Relaxed surfaces of ZnTi2As2O10 (P21/c)

Miller indices refer to the conventional cell with roughly a = 7.6 Å, b = 7.6 Å, c = 7.4 Å, beta = 120.2°. A slab's termination, or an adsorbate's site, needn't be the most stable one. Unless it was free, the lattice is the bulk crystal's, which may come from another functional.

A (001) slab (8 As, 40 O, 8 Ti and 4 Zn atoms), relaxed in r2SCAN+rVV10:
60
Lattice="7.4848 0 0 0 7.6696 0 0 0 27.4954" pbc="T T F"
O 1.401 1.045 6.782
Zn 2.724 7.573 7.507
O 4.531 0.013 7.64
O 0.838 3.588 7.779
As 0.62 1.934 7.945
O 6.514 1.6 8.227
O 2.101 6.107 8.463
Ti 5.556 0.034 9.034
Ti 1.78 4.573 9.117
O 1.579 1.648 9.448
O 3.476 3.805 9.453
O 5.276 5.845 9.558
O 7.368 7.23 9.741
As 4.565 4.639 10.43
O 4.901 0.919 10.475
As 0.808 0.603 10.63
O 1.183 4.744 10.803
O 5.713 3.526 10.97
O 2.034 7.5 11.451
O 7.427 1.64 11.642
O 3.766 5.289 11.792
Ti 5.36 1.715 12.012
Zn 7.404 3.819 12.051
O 3.589 2.186 12.433
Ti 2.051 5.816 12.375
O 7.439 5.94 12.608
O 5.497 0.203 13.129
O 1.62 3.935 13.191
O 6.143 2.969 13.478
As 2.686 2.762 13.733
As 6.429 6.631 13.763
O 2.4 6.424 14.018
O 5.362 5.458 14.304
O 1.754 1.521 14.366
O 3.697 3.453 14.887
Ti 5.794 3.577 15.121
O 7.332 7.207 15.062
Zn 3.662 5.574 15.444
Ti 1.617 0.009 15.484
O 0.024 4.104 15.704
O 3.684 0.083 15.853
O 5.776 1.893 16.044
O 1.971 5.868 16.525
O 4.926 4.649 16.693
As 4.551 1.12 16.866
O 1.159 0.804 17.021
As 0.823 4.754 17.065
O 3.625 2.163 17.754
O 1.534 3.548 17.938
O 5.321 0.076 18.048
O 7.219 5.588 18.042
Ti 5.523 4.82 18.378
Ti 1.813 1.69 18.461
O 5.844 3.286 19.033
O 2.772 0.123 19.268
As 4.362 7.459 19.551
O 4.58 5.805 19.716
O 0.789 1.711 19.855
Zn 6.467 1.82 19.988
O 5.144 0.679 20.713

A (10-2) slab (12 As, 60 O, 12 Ti and 6 Zn atoms), relaxed in r2SCAN+rVV10:
90
Lattice="7.4848 0 0 0 13.2274 0 0 0 24.9027" pbc="T T F"
O 2.866 1.6 6.812
O 0.884 8.214 6.812
O 3.615 5.855 7.123
O 0.135 12.468 7.123
Zn 1.635 0.272 7.288
O 5.006 3.435 7.276
Zn 2.114 6.886 7.288
O 6.228 10.049 7.276
O 5.429 0.676 7.414
O 5.805 7.289 7.414
As 4.326 1.926 7.639
As 6.908 8.54 7.639
Ti 5.175 5.384 7.75
Ti 6.059 11.997 7.75
O 7.327 5.09 8.109
O 3.908 11.703 8.109
O 1.993 0.045 9.303
O 3.862 2.015 9.286
O 1.757 6.659 9.303
O 7.372 8.628 9.286
As 0.81 5.219 9.459
O 4.922 5.331 9.533
As 2.94 11.833 9.459
O 6.313 11.945 9.533
O 1.876 3.914 9.619
O 1.873 10.528 9.619
Ti 2.124 2.03 10.01
Ti 1.625 8.644 10.01
O 0.148 1.864 10.079
O 3.602 8.478 10.079
O 7.435 5.391 10.922
O 3.799 12.005 10.922
Ti 5.404 5.153 11.237
Ti 5.831 11.767 11.237
O 5.529 0.612 11.421
As 6.585 1.922 11.384
O 5.613 3.295 11.356
O 5.706 7.225 11.421
As 4.65 8.535 11.384
O 5.622 9.908 11.356
O 2.498 1.793 11.673
O 1.252 8.407 11.673
O 3.688 5.275 11.996
O 0.061 11.889 11.996
Zn 3.746 0.293 12.423
Zn 0.004 6.906 12.423
O 7.431 1.924 12.85
O 3.804 8.538 12.85
O 6.24 5.406 13.173
O 4.994 12.02 13.173
O 1.786 6.587 13.426
O 1.963 13.201 13.426
O 1.871 3.905 13.491
As 2.842 5.278 13.462
O 1.879 10.518 13.491
As 0.907 11.891 13.462
Ti 1.661 2.046 13.609
Ti 2.088 8.66 13.609
O 3.693 1.808 13.924
O 0.057 8.422 13.924
Ti 5.867 5.169 14.836
O 3.89 5.335 14.767
Ti 5.368 11.782 14.836
O 7.344 11.949 14.767
O 5.619 3.285 15.228
O 5.616 9.899 15.228
O 1.18 1.868 15.313
O 2.57 8.482 15.313
As 4.552 1.98 15.387
As 6.682 8.594 15.387
O 5.499 0.54 15.543
O 5.735 7.154 15.543
O 0.12 5.184 15.56
O 3.63 11.798 15.56
O 3.585 2.11 16.737
O 0.165 8.723 16.737
Ti 1.433 1.816 17.097
Ti 2.317 8.429 17.097
As 0.584 5.273 17.207
As 3.166 11.887 17.207
O 1.687 6.524 17.432
O 2.063 13.137 17.432
Zn 5.857 0.313 17.558
O 1.264 3.764 17.57
Zn 5.378 6.927 17.558
O 2.486 10.378 17.57
O 7.357 1.345 17.723
O 3.877 7.958 17.723
O 6.608 5.599 18.034
O 4.626 12.213 18.034

A (100) slab (8 As, 40 O, 8 Ti and 4 Zn atoms), relaxed in r2SCAN+rVV10 with the first 26 atoms held:
60
Lattice="7.4122 0 0 0 7.4848 0 0 0 27.9224" pbc="T T F"
Ti 4.753 5.414 12.235
Ti 1.047 5.813 12.235
As 6.335 0.973 12.316
As 2.629 2.77 12.316
O 0.349 0.089 12.392
O 4.055 3.653 12.392
O 1.259 3.757 12.378
O 4.965 7.47 12.378
O 6.434 5.032 12.466
O 2.728 6.196 12.466
O 2.546 1.726 13.63
O 6.252 2.016 13.63
Zn 3.525 0 13.961
Zn 7.231 3.742 13.961
O 0.797 5.468 14.293
O 4.503 5.759 14.293
O 2.084 0.015 15.545
O 4.321 1.289 15.457
O 0.615 2.453 15.457
O 5.79 3.728 15.545
O 2.994 3.832 15.53
O 6.7 7.395 15.53
As 4.42 4.715 15.606
As 0.714 6.512 15.606
Ti 6.002 1.672 15.687
Ti 2.296 2.07 15.687
O 1.055 5.727 7.561
O 4.758 5.696 7.654
Zn 4.272 4.066 8.357
O 4.636 2.281 8.657
O 0.831 1.493 8.772
O 2.353 3.684 8.928
O 6.96 3.783 8.948
As 0.948 4.797 8.863
O 3.226 0.022 8.961
As 4.676 6.652 9.02
O 6.057 0.085 9.222
Ti 2.525 1.739 9.152
Ti 6.432 1.978 9.197
O 4.574 5.531 10.314
O 0.988 5.58 10.383
O 2.653 1.751 10.992
O 6.371 2.068 11.041
O 0.69 5.493 16.931
O 4.384 5.81 16.881
O 2.355 1.838 17.54
O 6.181 1.788 17.609
O 4.698 3.827 18.7
Ti 4.324 5.721 18.726
Ti 0.818 5.482 18.77
As 6.08 2.91 18.902
O 3.796 0.04 18.975
O 0.117 3.765 18.961
O 0.99 7.426 18.995
As 2.395 1.054 19.059
O 2.512 5.236 19.151
O 6.119 6.024 19.266
Zn 6.484 0.323 19.565
O 5.997 1.953 20.269
O 2.288 1.985 20.361

A (010) slab (16 As, 80 O, 16 Ti and 8 Zn atoms), relaxed in r2SCAN+rVV10 with the first 54 atoms held:
120
Lattice="7.4122 0 0 -0.3631 13.2224 0 0 0 29.6696" pbc="T T F"
O 4.685 0.332 11.529
O 0.797 6.943 11.529
O 4.61 3.005 11.606
O 0.722 9.616 11.606
O 0.904 3.005 11.743
O 4.428 9.616 11.743
O 0.979 0.332 11.82
O 4.503 6.943 11.82
Ti 1.047 4.885 11.874
Ti 4.572 11.496 11.874
O 2.728 5.116 12.256
O 6.252 11.727 12.256
As 4.601 1.645 12.573
As 0.714 8.256 12.573
Zn 0 0 13.546
O 3.175 1.569 13.456
O 4.965 5.028 13.531
Zn 3.525 6.611 13.546
O 6.7 8.18 13.456
O 1.078 11.639 13.531
O 5.972 1.583 13.56
O 0.349 5.042 13.635
O 2.084 8.195 13.56
O 3.874 11.653 13.635
As 6.335 4.966 14.518
As 2.448 11.577 14.518
O 0.797 1.495 14.835
O 4.321 8.107 14.835
Ti 2.477 1.726 15.218
Ti 6.002 8.337 15.218
O 2.621 3.606 15.348
O 2.546 6.28 15.272
O 6.145 10.218 15.348
O 6.07 12.891 15.272
O 6.327 3.606 15.486
O 2.439 10.218 15.486
Ti 6.184 1.726 15.616
O 6.252 6.28 15.562
Ti 2.296 8.337 15.616
O 2.364 12.891 15.562
O 4.503 1.495 15.999
O 0.615 8.107 15.999
As 2.629 4.966 16.315
As 6.154 11.577 16.315
O 4.055 5.042 17.199
O 0.168 11.653 17.199
Zn 3.706 0 17.288
O 2.265 1.583 17.273
O 1.259 5.028 17.303
Zn -0.182 6.611 17.288
O 5.79 8.195 17.273
O 4.784 11.639 17.303
O 6.881 1.569 17.378
O 2.994 8.18 17.378
O 0.945 1.765 7.301
O 4.431 8.307 7.264
O 0.815 8.406 7.546
O 1.653 9.591 7.484
O 5.065 2.082 7.595
O 2.458 6.317 7.784
O 6.012 12.848 7.773
Ti 2.659 1.723 7.861
O 2.841 3.665 7.907
Ti 2.767 8.19 7.944
Ti 6.186 8.234 7.864
O 6.283 10.193 7.924
O 3.179 0.07 7.977
Ti 6.6 1.466 7.971
O 6.586 6.558 8.006
As 2.684 5.026 8.812
As 6.197 11.562 8.823
O 0.187 11.765 9.744
Zn 3.225 12.891 9.742
O 2.332 1.627 9.842
O 6.935 1.648 9.837
O 1.318 4.97 9.838
O 4.08 5.21 9.754
Zn 7.113 6.25 9.767
O 3.112 8.276 9.788
O 4.832 11.571 9.843
O 5.893 8.214 9.855
As 0.925 1.656 10.776
As 4.483 8.265 10.783
O 6.433 5.049 11.133
O 2.545 11.677 11.112
Ti 4.711 4.874 11.491
Ti 0.83 11.491 11.49
As 0.891 1.654 18.242
As 4.416 8.264 18.237
O 6.41 5.109 18.578
O 2.531 11.729 18.593
O 4.783 0.335 18.952
Ti 4.742 4.883 19.025
O 0.88 6.956 18.955
Ti 0.854 11.479 19.011
O 0.921 0.314 19.231
O 4.453 6.933 19.231
O 4.4 9.599 19.244
O 0.869 2.981 19.255
Ti 0.996 4.87 19.364
Ti 4.538 11.476 19.354
O 4.621 3.016 19.507
O 0.757 9.632 19.501
O 2.72 5.017 19.741
O 6.256 11.624 19.75
As 4.695 1.492 20.184
As 0.783 8.101 20.2
Zn 3.331 6.539 20.859
Zn 6.862 13.151 20.877
O 3.197 1.15 20.998
O 0.272 5.214 21.037
O 6.727 7.786 21.035
O 5 5.481 21.079
O 3.842 11.83 21.062
O 1.12 12.085 21.086
O 5.984 1.292 21.235
O 2.092 7.897 21.234
As 2.572 12.733 21.772
As 6.447 6.099 21.891
O 2.531 12.894 23.363

A (100) slab (12 As, 60 O, 12 Ti and 6 Zn atoms), relaxed in r2SCAN+rVV10 with the first 36 atoms held:
90
Lattice="7.4122 0 0 0 7.4848 0 0 0 34.5336" pbc="T T F"
O 2.546 1.726 13.63
O 6.252 2.016 13.63
Zn 3.525 0 13.961
Zn 7.231 3.742 13.961
O 0.797 5.468 14.293
O 4.503 5.759 14.293
O 2.084 0.015 15.545
O 4.321 1.289 15.457
O 0.615 2.453 15.457
O 5.79 3.728 15.545
O 2.994 3.832 15.53
O 6.7 7.395 15.53
As 4.42 4.715 15.606
As 0.714 6.512 15.606
Ti 6.002 1.672 15.687
Ti 2.296 2.07 15.687
O 0.722 5.545 16.966
O 4.428 5.682 16.966
O 6.145 1.802 17.568
O 2.439 1.94 17.568
Ti 0.866 5.414 18.846
Ti 4.572 5.813 18.846
As 2.448 0.973 18.927
As 6.154 2.77 18.927
O 3.874 0.089 19.003
O 0.168 3.653 19.003
O 4.784 3.757 18.989
O 1.078 7.47 18.989
O 2.546 5.032 19.077
O 6.252 6.196 19.077
O 6.07 1.726 20.241
O 2.364 2.016 20.241
Zn 7.049 0 20.572
Zn 3.343 3.742 20.572
O 4.322 5.468 20.904
O 0.616 5.759 20.904
O 1.023 5.76 7.505
O 4.739 5.717 7.62
Zn 4.314 4.06 8.301
O 4.638 2.283 8.662
O 0.831 1.488 8.809
O 2.356 3.674 8.791
As 0.952 4.772 8.765
O 6.954 3.78 8.873
O 3.216 0.031 8.969
As 4.662 6.657 8.998
O 6.047 0.082 9.219
Ti 2.529 1.755 9.167
Ti 6.434 1.971 9.209
O 1.048 5.511 10.317
O 4.559 5.518 10.275
O 2.637 1.837 10.995
O 6.373 2.095 11.044
Ti 1.057 5.794 12.133
Ti 4.745 5.449 12.192
O 4.965 0.017 12.318
O 0.355 0.099 12.299
As 6.352 0.983 12.316
As 2.631 2.808 12.362
O 4.062 3.674 12.378
O 1.248 3.756 12.426
O 6.429 5.076 12.418
O 2.735 6.209 12.454
O 5.619 0.014 22.107
O 0.438 1.334 22.115
O 4.132 2.466 22.08
O 1.903 3.759 22.215
O 6.512 3.841 22.235
As 0.516 4.725 22.218
As 4.237 6.55 22.171
O 2.806 7.416 22.155
Ti 2.123 1.706 22.342
Ti 5.811 2.052 22.401
O 4.23 5.579 23.539
O 0.495 5.837 23.49
O 5.819 1.769 24.216
O 2.308 1.775 24.258
O 0.82 3.825 25.315
Ti 0.433 5.714 25.324
Ti 4.338 5.497 25.367
As 2.205 2.915 25.535
O 3.651 3.774 25.565
O 7.325 0.037 25.661
O 6.037 5.23 25.725
O 4.511 7.416 25.742
As 5.916 1.03 25.769
O 2.229 6.026 25.872
Zn 2.553 0.317 26.233
O 2.128 1.975 26.914
O 5.844 2.018 27.029

A (10-2) slab (20 As, 100 O, 20 Ti and 10 Zn atoms), relaxed in r2SCAN+rVV10 with the first 58 atoms held:
150
Lattice="7.4848 0 0 0 13.2274 0 0 0 32.3122" pbc="T T F"
O 7.395 1.888 12.939
O 3.832 8.502 12.939
O 6.196 5.446 13.289
O 5.032 12.06 13.289
O 2.016 0.001 13.439
O 1.802 3.94 13.437
As 2.77 5.299 13.392
O 1.726 6.614 13.439
O 1.94 10.554 13.437
As 0.973 11.913 13.392
Ti 1.672 2.064 13.632
Ti 2.07 8.678 13.632
O 3.728 1.928 13.848
O 0.015 8.541 13.848
O 3.757 5.398 14.759
O 7.47 12.012 14.759
Ti 5.813 5.262 14.975
Ti 5.414 11.875 14.975
O 5.759 0.711 15.169
As 4.715 2.027 15.216
O 5.682 3.386 15.17
O 5.468 7.325 15.169
As 6.512 8.64 15.216
O 5.545 9.999 15.17
O 1.289 1.88 15.319
O 2.453 8.494 15.319
O 0.089 5.437 15.669
O 3.653 12.051 15.669
Zn 0 0.407 16.156
Zn 3.742 7.021 16.156
O 3.832 1.99 16.644
O 7.395 8.604 16.644
O 5.032 5.548 16.993
O 6.196 12.162 16.993
O 1.726 0.102 17.144
O 1.94 4.042 17.142
As 0.973 5.401 17.096
O 2.016 6.716 17.144
O 1.802 10.656 17.142
As 2.77 12.015 17.096
Ti 2.07 2.166 17.337
Ti 1.672 8.78 17.337
O 0.015 2.029 17.553
O 3.728 8.643 17.553
O 7.47 5.5 18.464
O 3.757 12.114 18.464
Ti 5.414 5.363 18.68
Ti 5.813 11.977 18.68
O 5.468 0.813 18.873
As 6.512 2.128 18.921
O 5.545 3.488 18.875
O 5.759 7.427 18.873
As 4.715 8.742 18.921
O 5.682 10.101 18.875
O 2.453 1.982 19.023
O 1.289 8.595 19.023
O 3.653 5.539 19.373
O 0.089 12.153 19.373
O 2.873 1.587 6.845
O 0.869 8.201 6.845
O 3.604 5.842 7.194
O 0.138 12.455 7.194
Zn 1.643 0.26 7.323
O 5.013 3.432 7.306
Zn 2.099 6.873 7.323
O 6.215 10.046 7.306
O 5.439 0.671 7.451
O 5.788 7.285 7.451
As 4.334 1.921 7.674
As 6.894 8.535 7.674
Ti 5.173 5.374 7.802
Ti 6.054 11.988 7.802
O 7.325 5.105 8.15
O 3.902 11.718 8.15
O 1.99 0.051 9.344
O 3.869 2.02 9.316
O 1.753 6.665 9.344
O 7.358 8.633 9.316
As 0.81 5.222 9.501
As 2.933 11.836 9.501
O 1.881 3.925 9.64
O 4.958 5.301 9.592
O 1.861 10.539 9.64
O 6.269 11.915 9.592
Ti 2.117 2.033 10.023
Ti 1.625 8.646 10.023
O 0.134 1.897 10.139
O 3.609 8.511 10.139
O 7.444 5.38 10.976
O 3.784 11.994 10.976
Ti 5.427 5.155 11.303
Ti 5.8 11.768 11.303
O 5.52 0.619 11.44
O 5.707 7.232 11.44
As 6.584 1.925 11.453
O 5.611 3.302 11.46
As 4.643 8.538 11.453
O 5.616 9.916 11.46
O 2.495 1.796 11.67
O 1.247 8.41 11.67
O 3.66 5.318 11.971
O 0.082 11.932 11.971
Zn 3.774 0.31 12.441
Zn 7.454 6.924 12.441
Zn 3.711 0.503 19.871
Zn 0.031 7.117 19.871
O 7.402 2.109 20.341
O 3.825 8.723 20.341
O 6.237 5.631 20.642
O 4.99 12.245 20.642
O 1.965 0.195 20.872
O 1.869 4.126 20.852
As 2.842 5.503 20.859
O 1.778 6.809 20.872
O 1.874 10.739 20.852
As 0.901 12.117 20.859
Ti 1.685 2.273 21.009
Ti 2.058 8.887 21.009
O 3.701 2.047 21.336
O 0.041 8.661 21.336
O 3.876 5.53 22.173
O 7.351 12.144 22.173
Ti 5.86 5.395 22.289
Ti 5.368 12.009 22.289
O 1.216 2.127 22.72
O 5.624 3.503 22.673
O 2.527 8.74 22.72
O 5.604 10.116 22.673
As 4.552 2.205 22.811
As 6.675 8.819 22.811
O 5.495 0.763 22.968
O 0.127 5.408 22.996
O 5.732 7.377 22.968
O 3.615 12.022 22.996
O 3.582 2.323 24.162
O 0.16 8.937 24.162
Ti 1.431 2.053 24.51
Ti 2.311 8.667 24.51
As 0.591 5.507 24.639
As 3.151 12.12 24.639
O 2.046 0.143 24.861
O 1.697 6.756 24.861
Zn 5.842 0.554 24.99
O 1.27 3.996 25.007
Zn 5.386 7.168 24.99
O 2.472 10.61 25.007
O 7.347 1.586 25.118
O 3.881 8.2 25.118
O 6.615 5.84 25.467
O 4.612 12.454 25.467

A (001) slab (12 As, 60 O, 12 Ti and 6 Zn atoms), relaxed in r2SCAN+rVV10 with the first 38 atoms held:
90
Lattice="7.4848 0 0 0 7.6696 0 0 0 33.8848" pbc="T T F"
O 5.545 0.098 13.043
O 1.726 3.968 13.162
O 6.196 2.872 13.595
As 6.512 6.6 13.739
As 2.77 2.793 13.756
O 2.453 6.521 13.9
O 5.468 5.425 14.333
O 1.802 1.625 14.452
O 3.757 3.541 14.906
O 7.395 7.258 15.007
Ti 5.813 3.525 15.161
Zn 3.742 5.636 15.345
Ti 1.672 0.077 15.529
O 0.089 4.014 15.683
O 3.728 0.061 15.784
O 5.682 1.977 16.238
O 2.016 5.846 16.357
O 5.032 4.751 16.79
As 4.715 0.809 16.934
As 0.973 4.672 16.951
O 1.289 0.73 17.095
O 5.759 7.304 17.528
O 1.94 3.504 17.647
O 7.47 5.419 18.1
O 3.832 1.467 18.202
Ti 5.414 5.404 18.356
Zn 0 7.514 18.54
Ti 2.07 1.956 18.724
O 3.653 5.893 18.878
O 0.015 1.94 18.979
O 5.545 3.856 19.432
O 1.726 0.055 19.551
O 6.196 6.629 19.984
As 6.512 2.688 20.129
As 2.77 6.55 20.145
O 2.453 2.609 20.29
O 5.468 1.513 20.723
O 1.802 5.382 20.842
O 1.41 0.988 6.784
Zn 2.736 7.525 7.506
O 0.896 3.575 7.708
O 4.545 7.662 7.658
As 0.633 1.933 7.904
O 6.523 1.612 8.188
O 2.176 6.029 8.441
Ti 5.599 0.027 9.023
Ti 1.874 4.49 9.094
O 1.585 1.727 9.432
O 3.594 3.767 9.464
O 5.385 5.829 9.574
O 7.437 7.273 9.687
As 4.655 4.63 10.445
O 4.958 0.928 10.469
As 0.866 0.633 10.6
O 1.24 4.7 10.749
O 5.782 3.521 11.056
O 2.111 7.519 11.363
O 0.002 1.626 11.667
O 3.846 5.302 11.781
Ti 5.425 1.676 12.016
Zn 0.022 3.786 12.055
Ti 2.118 5.845 12.326
O 3.672 2.154 12.493
O 0.025 5.894 12.583
O 3.767 7.256 21.302
O 7.415 3.327 21.392
Ti 5.86 7.306 21.558
Zn 3.764 1.695 21.83
Ti 1.683 3.805 21.869
O 0.104 0.178 22.104
O 3.744 3.854 22.218
O 5.854 5.632 22.522
O 2.04 1.96 22.828
O 4.982 0.781 23.136
As 4.608 4.847 23.285
As 0.912 0.85 23.44
O 1.216 4.553 23.416
O 3.695 5.878 24.198
O 1.643 7.321 24.311
O 7.337 1.713 24.42
O 5.327 3.754 24.453
Ti 5.616 0.991 24.791
Ti 1.857 5.454 24.862
O 5.918 7.121 25.443
O 2.78 3.869 25.696
As 4.375 3.547 25.98
O 4.638 1.905 26.177
O 0.802 5.489 26.227
Zn 6.478 5.626 26.379
O 5.152 4.493 27.101
